Relaxed structures: P63/mmc Ru(10-10) on Fm-3m MgO(100)

3 cells of Ru(10-10) on 4 of MgO(100), with [0001] along [001]; the film is strained by +3.4% and −1.9% in the plane and −0.3% along its normal. The learned potential PET-MAD placed the film on the substrate, for up to three pairs of terminations. DFT then relaxed up to 6 Å on each side of the interface, with the rest of the substrate held and the rest of the film rigid, and the same atoms of each slab alone.

The interface (Mg36O36Ru30), relaxed in r2SCAN+rVV10:
102
Lattice="2.9591 2.9591 0 -5.9181 5.9181 0 0 0 43.2" pbc="T T F"
O 1.477 1.479 7.07
Mg -0.003 2.959 7.086
Mg 2.956 2.959 7.086
O -1.482 4.438 7.07
O 1.477 4.438 7.07
Mg -2.962 5.918 7.086
Mg -0.003 5.918 7.086
O -1.482 7.397 7.07
Mg 1.477 1.479 9.175
O -0.003 2.958 9.193
O 2.956 2.958 9.193
Mg -1.482 4.439 9.175
Mg 1.477 4.439 9.175
O -2.962 5.918 9.193
O -0.003 5.918 9.193
Mg -1.482 7.397 9.175
O 1.478 1.479 11.287
Mg -0.002 2.959 11.269
Mg 2.957 2.959 11.269
O -1.481 4.438 11.287
O 1.478 4.438 11.287
Mg -2.961 5.918 11.269
Mg -0.002 5.918 11.269
O -1.481 7.397 11.287
O 0 0 13.369
Mg -1.48 1.48 13.369
Mg 1.48 1.48 13.369
O -2.959 2.959 13.369
O 0 2.959 13.369
Mg -4.439 4.439 13.369
Mg -1.479 4.439 13.369
O -2.959 5.918 13.369
Mg 0 0 15.461
O -1.48 1.48 15.461
O 1.48 1.48 15.461
Mg -2.959 2.959 15.461
Mg 0 2.959 15.461
O -4.439 4.439 15.461
O -1.479 4.439 15.461
Mg -2.959 5.918 15.461
O 0 0 17.554
Mg -1.48 1.48 17.554
Mg 1.48 1.48 17.554
O -2.959 2.959 17.554
O 0 2.959 17.554
Mg -4.439 4.439 17.554
Mg -1.479 4.439 17.554
O -2.959 5.918 17.554
Mg 0 0 19.649
O -1.479 1.479 19.656
O 1.479 1.479 19.651
Mg -2.959 2.959 19.65
Mg -0.001 2.96 19.658
O -4.439 4.439 19.656
O -1.48 4.439 19.651
Mg -2.958 5.917 19.658
Mg -1.487 1.487 21.748
O -2.959 2.959 21.747
Mg -4.431 4.431 21.747
Mg 1.479 1.479 21.751
O 0 2.959 21.765
O 2.958 2.959 21.75
Mg -1.479 4.439 21.764
O -2.959 5.918 21.765
O 1.478 1.478 23.777
Mg -2.96 2.96 23.829
O -1.48 4.439 23.793
Mg -2.96 8.875 23.791
O -1.501 1.502 23.983
Mg 0 2.96 23.972
O -4.417 4.418 23.981
Mg -2.958 5.918 23.97
Ru -1.882 1.901 26.278
Ru -4.039 4.058 26.274
Ru 0.002 0.027 26.494
Ru -1.482 4.46 26.996
Ru 0.487 2.493 27.111
Ru -3.448 6.429 27.109
Ru -2.96 2.981 28.512
Ru -1.001 1.022 28.635
Ru -4.92 4.94 28.631
Ru -0.521 3.5 29.328
Ru -2.442 5.422 29.326
Ru 1.479 1.501 29.384
Ru -1.98 2.001 30.919
Ru -3.941 3.962 30.919
Ru -0.001 0.022 30.951
Ru 0.491 2.489 31.668
Ru -1.481 4.461 31.668
Ru -3.454 6.434 31.668
Ru -0.987 1.007 33.257
Ru -2.96 2.98 33.257
Ru -4.932 4.953 33.257
Ru 1.481 1.5 34.012
Ru -0.492 3.473 34.012
Ru -2.465 5.446 34.012
Ru 0.001 0.022 35.547
Ru -1.972 1.995 35.547
Ru -3.945 3.968 35.547
Ru 0.494 2.485 36.198
Ru -1.479 4.458 36.198
Ru -3.452 6.431 36.198

The strained slab of P63/mmc Ru(10-10) alone (Ru30), relaxed in r2SCAN+rVV10:
30
Lattice="2.9591 2.9591 0 -5.9181 5.9181 0 0 0 23.04" pbc="T T F"
Ru -0.006 0.024 6.585
Ru -1.978 1.997 6.585
Ru -3.951 3.97 6.585
Ru 0.487 2.491 7.296
Ru -1.485 4.463 7.296
Ru -3.458 6.436 7.296
Ru -0.992 1.011 8.811
Ru -2.965 2.984 8.811
Ru -4.937 4.956 8.811
Ru 1.474 1.504 9.573
Ru -0.499 3.477 9.573
Ru -2.472 5.449 9.574
Ru -0.006 0.025 11.147
Ru -1.979 1.998 11.147
Ru -3.951 3.97 11.147
Ru 0.487 2.491 11.888
Ru -1.486 4.464 11.888
Ru -3.459 6.436 11.888
Ru -0.991 1.01 13.477
Ru -2.964 2.983 13.477
Ru -4.937 4.955 13.477
Ru 1.476 1.503 14.232
Ru -0.496 3.476 14.232
Ru -2.469 5.448 14.232
Ru -0.004 0.025 15.767
Ru -1.976 1.998 15.767
Ru -3.949 3.97 15.767
Ru 0.489 2.488 16.418
Ru -1.483 4.46 16.418
Ru -3.456 6.433 16.418
